Relaxed structures: R-3c LaAlO3(01-12) on I-42m Cu2ZnGeS4(001)

1 cell of LaAlO3(01-12) on 1 of Cu2ZnGeS4(001), with [01-1-1] along [100]; the film is strained by −1.4% and −1.6% in the plane and +1.3% along its normal. The learned potential PET-MAD placed the film on the substrate, for up to three pairs of terminations. DFT then relaxed up to 6 Å on each side of the interface, with the rest of the substrate held and the rest of the film rigid, and the same atoms of each slab alone.

The interface (10 Al, 10 Cu, 5 Ge, 10 La, 30 O, 20 S and 5 Zn atoms), relaxed in r2SCAN+rVV10:
90
Lattice="5.2623 0 0 0 5.2623 0 0 0 60.48" pbc="T T F"
Cu 2.623 0.004 7.448
S 1.218 1.538 7.706
S 4.032 3.737 7.705
Zn 5.259 0.003 9.038
Ge 2.628 2.635 9.083
S 3.899 1.348 10.436
S 1.359 3.926 10.436
Cu 2.632 0.003 11.74
Cu 0.004 2.632 11.713
S 1.276 1.276 13.033
S 3.986 3.986 13.033
Ge 0 0 14.379
Zn 2.631 2.631 14.379
S 3.986 1.276 15.724
S 1.276 3.986 15.724
Cu 2.631 0 17.024
Cu 0 2.631 17.024
S 1.355 1.355 18.323
S 3.907 3.907 18.323
Zn 0 0 19.669
Ge 2.631 2.631 19.669
S 3.907 1.355 21.014
S 1.355 3.907 21.014
Cu 2.631 0 22.314
Cu 0 2.631 22.314
S 1.276 1.276 23.613
S 3.986 3.986 23.613
Ge 0 0 24.959
Zn 2.631 2.631 24.959
S 3.986 1.276 26.304
S 1.276 3.986 26.304
Cu 2.637 0 27.607
Cu 5.26 2.627 27.601
S 1.332 1.335 28.904
S 3.918 3.911 28.906
Ge 2.616 2.627 30.219
Zn 0.056 5.202 30.311
S 3.839 1.303 31.497
S 1.375 3.797 31.703
Cu 3.04 4.739 32.754
O 4.579 4.779 33.832
La 4.76 2.438 34.071
O 0.757 1.129 35.63
O 3.401 1.127 35.694
Al 4.694 5.015 35.675
O 0.783 3.65 35.818
O 3.411 3.62 35.915
Al 2.083 2.352 35.962
La 2.069 4.979 37.614
O 4.747 5.117 37.647
O 2.038 2.234 37.749
La 4.7 2.368 37.726
O 0.69 3.613 39.544
O 3.32 3.755 39.489
Al 2.075 2.362 39.629
Al 4.711 4.997 39.6
O 0.829 0.978 39.709
O 3.463 1.115 39.682
La 4.715 2.355 41.524
O 2.103 2.473 41.523
O 4.693 4.881 41.524
La 2.082 5 41.523
O 0.702 1.118 43.339
O 3.334 0.978 43.366
Al 2.088 2.362 43.438
Al 4.719 4.993 43.438
O 3.47 3.609 43.537
O 0.842 3.746 43.51
O 2.072 2.25 45.353
La 4.724 2.369 45.352
La 2.094 4.986 45.353
O 4.745 5.105 45.352
O 0.713 3.609 47.195
O 3.343 3.749 47.168
O 3.484 1.115 47.339
Al 2.098 2.362 47.267
Al 4.729 4.993 47.267
O 0.849 0.978 47.366
La 4.742 2.359 49.145
O 2.112 2.497 49.119
O 4.715 4.87 49.225
La 2.109 5.017 49.253
Al 2.107 2.389 50.899
O 0.77 1.117 50.991
O 3.402 1.085 51.012
O 0.796 3.607 51.214
O 3.449 3.571 51.224
Al 4.734 4.937 51.239
La 4.738 2.157 52.775
O 4.745 0.041 53.053

The strained slab of R-3c LaAlO3(01-12) alone (10 Al, 10 La and 30 O atoms), relaxed in r2SCAN+rVV10:
50
Lattice="5.2623 0 0 0 5.2623 0 0 0 33.6" pbc="T T F"
O 4.662 4.639 7.17
La 4.667 2.492 7.458
O 0.707 1.126 8.983
O 3.357 1.105 9.003
Al 4.675 5.008 8.977
O 0.742 3.616 9.223
O 3.364 3.597 9.246
Al 2.039 2.318 9.326
La 2.039 4.949 10.97
O 4.696 5.104 10.997
O 2.029 2.193 11.108
La 4.668 2.342 11.082
O 3.289 3.729 12.849
O 0.661 3.587 12.889
O 3.434 1.089 13.039
Al 2.047 2.334 12.986
Al 4.678 4.973 12.95
O 0.799 0.952 13.066
La 4.685 2.329 14.882
O 2.074 2.447 14.881
O 4.663 4.855 14.882
La 2.053 4.974 14.881
O 3.304 0.952 16.724
O 0.672 1.092 16.697
Al 2.058 2.336 16.796
Al 4.689 4.967 16.796
O 3.44 3.583 16.895
O 0.812 3.72 16.868
O 2.042 2.224 18.71
La 4.694 2.343 18.71
La 2.064 4.96 18.71
O 4.715 5.079 18.709
O 3.313 3.723 20.525
Al 2.068 2.336 20.624
O 0.683 3.583 20.552
Al 4.699 4.967 20.624
O 0.819 0.952 20.723
O 3.454 1.089 20.696
La 4.712 2.333 22.503
O 2.082 2.471 22.476
O 4.685 4.844 22.582
La 2.079 4.991 22.61
O 0.74 1.091 24.349
Al 2.077 2.364 24.257
O 3.372 1.059 24.37
O 3.42 3.545 24.581
O 0.766 3.581 24.572
Al 4.705 4.911 24.597
La 4.708 2.131 26.132
O 4.715 0.015 26.411
